Relaxed crystal structures

KLiTiS3 (C2/c), relaxed in r2SCAN:
{"group": "C2/c", "cell": {"a": 6.659, "b": 12.513, "c": 6.49, "beta": 100.79}, "sites": [["K", "4e", 0, 0.2443, 0.25], ["Li", "4e", 0, 0.9295, 0.25], ["Ti", "4e", 0, 0.5567, 0.25], ["S", "4e", 0, 0.7332, 0.25], ["S", "8f", 0.2381, 0.467, 0.5052]]}

KLi6AsSe2 (R-3m), relaxed in r2SCAN:
{"group": "R-3m", "cell": {"a": 4.325, "c": 33.66}, "sites": [["As", "3a", 0, 0, 0], ["K", "3b", 0, 0, 0.5], ["Se", "6c", 0, 0, 0.2343], ["Li", "6c", 0, 0, 0.3895], ["Li", "6c", 0, 0, 0.3101], ["Li", "6c", 0, 0, 0.0812]]}

KLi6AsS2 (R-3m), relaxed in r2SCAN:
{"group": "R-3m", "cell": {"a": 4.209, "c": 32.68}, "sites": [["As", "3a", 0, 0, 0], ["K", "3b", 0, 0, 0.5], ["S", "6c", 0, 0, 0.2344], ["Li", "6c", 0, 0, 0.3894], ["Li", "6c", 0, 0, 0.3084], ["Li", "6c", 0, 0, 0.0844]]}

KLi6AsSe2 (P4/nmm), relaxed in r2SCAN:
{"group": "P4/nmm", "origin": 2, "cell": {"a": 4.33, "c": 19.609}, "sites": [["K", "2c", 0.25, 0.25, 0.559], ["As", "2c", 0.25, 0.25, 0.0773], ["Se", "2c", 0.25, 0.25, 0.7669], ["Se", "2c", 0.25, 0.25, 0.3832], ["Li", "2a", 0.75, 0.25, 0], ["Li", "2c", 0.25, 0.25, 0.9282], ["Li", "4f", 0.75, 0.25, 0.1592], ["Li", "4f", 0.75, 0.25, 0.3077]]}
